Relaxed surfaces of Y2O2Pb (I4/mmm)

Miller indices refer to the conventional cell with roughly a = 3.9 Å, c = 13.6 Å. A slab's termination, or an adsorbate's site, needn't be the most stable one. Unless it was free, the lattice is the bulk crystal's, which may come from another functional.

A (103) slab (10 O, 5 Pb and 10 Y atoms), relaxed in r2SCAN:
25
Lattice="3.8215 0 0 -1.9108 9.0991 0 0 0 28.6552" pbc="T T F"
O 1.911 2.683 7.525
Y 0 3.536 8.213
Y 1.911 0.685 8.523
Pb 1.911 6.512 8.527
O 0 1.535 9.114
O 1.911 0.435 10.665
Pb 1.911 4.405 11.16
Y 0 1.299 11.393
Y 0 7.434 11.452
O 1.911 8.313 12.144
O 0 7.044 13.615
Pb 1.911 1.877 14.328
Y 0 4.934 14.329
Y 1.911 7.918 14.326
O 1.911 5.808 15.04
O 0 4.539 16.512
Y 1.911 5.418 17.203
Y 0 2.454 17.262
Pb 0 8.447 17.495
O 1.911 3.318 17.991
O 0 2.218 19.542
Y 1.911 3.068 20.132
Pb 0 6.341 20.129
Y 0 0.217 20.442
O 1.911 1.07 21.13

A (105) slab (24 O, 12 Pb and 24 Y atoms), relaxed in r2SCAN:
60
Lattice="7.643 0 0 -1.9108 11.8831 0 0 0 28.935" pbc="T T F"
Pb 7.561 0.15 7.901
O 1.864 5.312 8.191
O 5.762 5.413 8.294
Y 1.809 3.153 8.597
Y 5.808 3.214 8.63
Y 3.772 5.917 9.101
Y 0.041 6.029 9.175
Pb 5.412 9.291 9.167
O 3.8 3.665 9.26
O 0.006 3.859 9.512
Pb 2.116 8.699 9.995
O 1.882 2.211 10.542
O 5.739 2.231 10.552
Y 5.753 0.007 10.844
Y -0.057 11.87 10.797
Y 3.809 2.861 11.466
O 3.795 0.623 11.591
Y -0.008 2.892 11.568
O 0.001 0.677 11.741
Pb 2.011 5.905 12.093
Pb 5.679 5.727 12.242
O -0.024 10.897 12.74
O 3.832 10.95 12.809
Y 0.024 8.688 13.017
Y 3.808 8.721 13.018
Y 1.886 11.598 13.675
Y 5.745 11.599 13.75
O 1.906 9.39 13.902
O 5.738 9.375 13.877
Pb 5.627 2.747 14.409
Pb 2.016 2.585 14.525
O 3.826 7.825 15.033
O -0.006 7.84 15.058
Y -0.013 5.616 15.185
Y 3.846 5.617 15.26
Y 1.924 8.494 15.917
Y 5.708 8.526 15.918
O 1.9 6.265 16.126
O 5.756 6.318 16.195
Pb 0.053 11.488 16.693
Pb 3.722 11.31 16.842
O -0.001 4.655 17.194
O 3.848 4.709 17.344
Y 0.008 2.44 17.367
Y 3.834 2.471 17.469
Y 1.89 5.325 18.091
Y 5.789 5.345 18.138
O 1.904 3.101 18.383
O 5.761 3.121 18.393
Pb 3.616 8.516 18.94
O -0.006 1.473 19.423
O 3.843 1.667 19.675
Pb 0.321 7.924 19.768
Y 5.691 11.186 19.76
Y 1.961 11.298 19.834
Y 1.835 2.118 20.305
Y 5.834 2.179 20.338
O -0.03 11.802 20.641
O 5.779 0.02 20.744
Pb 0.082 5.182 21.034

A (102) slab (28 O, 14 Pb and 28 Y atoms), relaxed in r2SCAN:
70
Lattice="3.8215 0 0 0 32.1342 0 0 0 27.065" pbc="T T F"
O 1.911 18.528 7.161
Y 0 19.512 7.597
O 1.911 3.152 7.751
Y 0 3.984 8.4
Pb 1.911 22.154 8.579
Y 1.911 16.92 8.742
Y 1.911 1.222 9.045
O 0 10.057 9.136
O 0 17.99 9.093
O 0 26.409 9.197
Pb 0 13.936 9.394
O 0 2.167 9.467
Y 1.911 11.026 9.65
Pb 0 30.288 9.565
Y 1.911 27.305 9.74
Y 0 24.503 10.33
Y 0 8.305 10.504
Pb 1.911 5.397 10.886
O 1.911 17.257 10.859
O 1.911 25.441 10.904
O 1.911 9.279 10.962
O 1.911 1.442 11.186
Y 0 18.243 11.383
Pb 1.911 21.105 11.518
Y 0 2.422 11.754
Y 1.911 15.356 12.055
Pb 0 12.421 12.342
Y 1.911 31.628 12.297
O 0 16.408 12.572
O 0 24.424 12.592
Pb 0 28.602 12.579
O 0 8.428 12.701
O 0 0.503 12.822
Y 1.911 25.429 13.144
Y 1.911 9.424 13.208
Y 0 6.496 13.857
Y 0 22.625 13.921
O 1.911 15.417 14.243
O 1.911 7.493 14.364
Pb 1.911 19.452 14.486
O 1.911 23.63 14.473
O 1.911 31.646 14.493
Pb 1.911 3.499 14.723
Y 0 16.426 14.768
Y 0 0.564 15.01
Y 1.911 13.499 15.311
Pb 0 26.95 15.547
Y 1.911 29.812 15.682
O 0 14.478 15.879
O 0 6.641 16.103
Pb 0 10.523 16.179
O 0 22.614 16.161
O 0 30.798 16.206
Y 1.911 7.616 16.561
Y 1.911 23.552 16.735
Y 0 20.749 17.325
Y 0 4.894 17.415
Pb 1.911 17.767 17.5
O 1.911 13.753 17.598
Pb 1.911 1.984 17.671
O 1.911 5.863 17.929
O 1.911 21.646 17.868
Y 0 14.698 18.02
O 1.911 30.064 17.972
Y 0 31.134 18.323
Pb 0 25.9 18.486
Y 1.911 11.937 18.665
O 0 12.768 19.314
Y 1.911 28.542 19.468
O 0 29.527 19.904

A (001) slab (16 O, 8 Pb and 16 Y atoms), relaxed in r2SCAN with the first 16 atoms held:
40
Lattice="7.643 0 0 0 7.643 0 0 0 27.0155" pbc="T T F"
Pb 0 0 12.299
Pb 3.822 0 12.299
Pb 0 3.822 12.299
Pb 3.822 3.822 12.299
Y 1.911 1.911 14.716
Y 5.732 1.911 14.716
Y 1.911 5.732 14.716
Y 5.732 5.732 14.716
O 1.911 0 15.832
O 5.732 0 15.832
O 0 1.911 15.832
O 3.822 1.911 15.832
O 1.911 3.822 15.832
O 5.732 3.822 15.832
O 0 5.732 15.832
O 3.822 5.732 15.832
Y 0 0 7.859
Y 3.822 0 7.858
Y 0 3.822 7.859
Y 3.822 3.822 7.859
O 1.911 0 8.849
O 5.732 0 8.849
O 3.822 1.911 8.849
O 3.821 5.732 8.849
O 0 1.911 8.85
O 1.911 3.822 8.85
O 5.732 3.822 8.85
O 0 5.732 8.85
Y 1.911 1.91 10.084
Y 5.732 1.91 10.084
Y 1.911 5.733 10.084
Y 5.732 5.733 10.084
Y 0 0 16.939
Y 3.822 0 16.906
Y 0 3.822 16.922
Y 3.822 3.822 16.939
Pb 2.106 1.716 19.183
Pb 5.537 5.927 19.183
Pb 5.053 1.232 20.035
Pb 2.59 6.411 20.035
